Relaxed point defects in MgBe3Te4 (P-4m2)

Each is one defect in a periodic cell, named by the atoms that it adds and removes. Nearby atoms may have rearranged, and its site needn't be the most stable one. Unless it was free, the lattice is the bulk crystal's, which may come from another functional.

One interstitial H atom (Be24HMg8Te32, charge +1), loosely relaxed in r2SCAN+rVV10:
65
Lattice="8.1688 8.1688 0 -8.1688 8.1688 0 0 0 11.9325" pbc="T T T"
Mg -4.082 4.091 0.017
Mg 0.017 8.107 0.034
Mg -4.03 8.173 0.027
Mg 4.07 8.174 0.028
Mg -4.053 12.263 0.014
H -0.024 0.407 1.748
Te -0.014 5.996 1.827
Te -4.094 6.131 1.837
Te 4.068 6.133 1.837
Te -4.092 10.22 1.839
Te -0.013 10.187 1.827
Te 4.064 10.218 1.842
Te -0.013 14.296 1.827
Te -0.02 2.131 1.984
Be -6.12 6.133 3.217
Be -2.062 6.119 3.213
Be 2.032 6.118 3.213
Be 6.088 6.135 3.218
Be -2.046 10.213 3.214
Be 2.015 10.214 3.216
Be -6.043 10.233 3.305
Be 6.006 10.237 3.312
Te -2.065 4.107 4.632
Te 2.049 4.105 4.629
Te -6.126 8.166 4.608
Te -2.036 8.165 4.584
Te 2.024 8.166 4.583
Te 6.111 8.168 4.61
Te -2.038 12.262 4.587
Te 2.024 12.262 4.591
Be -0.008 4.09 6
Be -4.069 8.165 5.977
Be -0.007 8.171 5.98
Be 4.052 8.164 5.981
Be 8.161 8.174 5.991
Be -4.066 12.262 5.989
Be -0.009 12.261 5.985
Be 4.049 12.259 5.992
Te -4.056 10.211 7.344
Te 4.064 10.207 7.349
Te 0.003 2.044 7.362
Te -4.075 6.13 7.357
Te 0.001 6.131 7.362
Te 4.084 6.131 7.361
Te 0.004 10.214 7.354
Te 0.003 14.305 7.364
Be -6.116 6.128 8.735
Be -2.04 6.139 8.748
Be 2.04 6.141 8.746
Be 6.122 6.128 8.739
Be -6.105 10.224 8.71
Be 6.109 10.225 8.717
Be -2.028 10.215 8.751
Be 2.03 10.212 8.753
Te -2.062 4.079 10.1
Te 2.098 4.079 10.091
Te -6.04 8.19 10.091
Te -2.009 8.173 10.123
Te 2.047 8.171 10.128
Te 6.085 8.19 10.1
Te -2.023 12.264 10.116
Te 2.061 12.264 10.114
Mg 0.028 16.155 11.723
Mg 0.021 4.062 11.805
Mg 0.02 12.213 11.924

One interstitial H atom (Be24HMg8Te32, atomic moments summing to 0.6 μB), loosely relaxed in r2SCAN+rVV10:
65
Lattice="8.1688 8.1688 0 -8.1688 8.1688 0 0 0 11.9325" pbc="T T T"
Mg -4.102 4.183 0.012
Mg 4.066 8.075 0.012
Mg -0.026 8.164 0.011
Mg -0.025 12.257 0.007
Mg -0.009 16.326 0
Te 0.002 2.044 1.834
Te 4.048 5.919 1.769
Te -0.037 6.12 1.837
Te -4.119 6.345 1.765
Te -0.056 10.216 1.85
Te 4.055 10.212 1.796
Te -0.036 14.292 1.838
Te -4.095 10.213 2.177
Be 2.026 6.093 3.18
Be 6.069 6.09 3.179
Be -6.141 6.161 3.178
Be -2.101 6.163 3.178
Be 2.012 10.212 3.183
Be 6.098 10.212 3.176
Be 1.959 2.04 3.327
Be -2.01 10.21 3.352
Te -2.092 4.096 4.561
Te 2.033 8.157 4.565
Te 6.079 8.158 4.559
Te 2.032 12.267 4.565
Te 1.991 4.105 4.65
Te -6.177 8.146 4.652
Te -2.057 8.142 4.663
Te -2.056 12.279 4.661
Be -0.068 4.092 5.984
Be 4.047 4.084 6.026
Be -4.122 8.168 6.026
Be 0 8.161 5.985
Be 4.055 8.166 5.963
Be 8.101 8.16 5.984
Be -0.001 12.261 5.985
Be 4.053 12.252 5.964
Te 4.056 10.209 7.346
Te -0.053 2.042 7.354
Te -4.115 6.102 7.369
Te -0.036 6.128 7.35
Te 4.055 6.148 7.372
Te -4.113 10.21 7.405
Te 0.001 10.211 7.353
Te -0.032 14.293 7.352
Be 1.985 6.166 8.738
Be 1.988 14.259 8.74
Be 1.984 2.042 8.776
Be -2.064 6.103 8.751
Be 6.108 6.15 8.75
Be -2.043 10.21 8.773
Be 2.026 10.211 8.754
Be 6.082 10.211 8.752
Te -2.067 4.071 10.129
Te 1.969 4.148 10.066
Te -6.2 8.107 10.07
Te -2.016 8.126 10.09
Te 2.027 8.184 10.132
Te 6.102 8.181 10.129
Te 2.028 12.239 10.131
Te -2.013 12.295 10.087
H -4.204 10.201 11.03
Mg -4.12 8.612 11.765
Mg -4.119 11.816 11.766
Mg -0.009 4.093 11.929
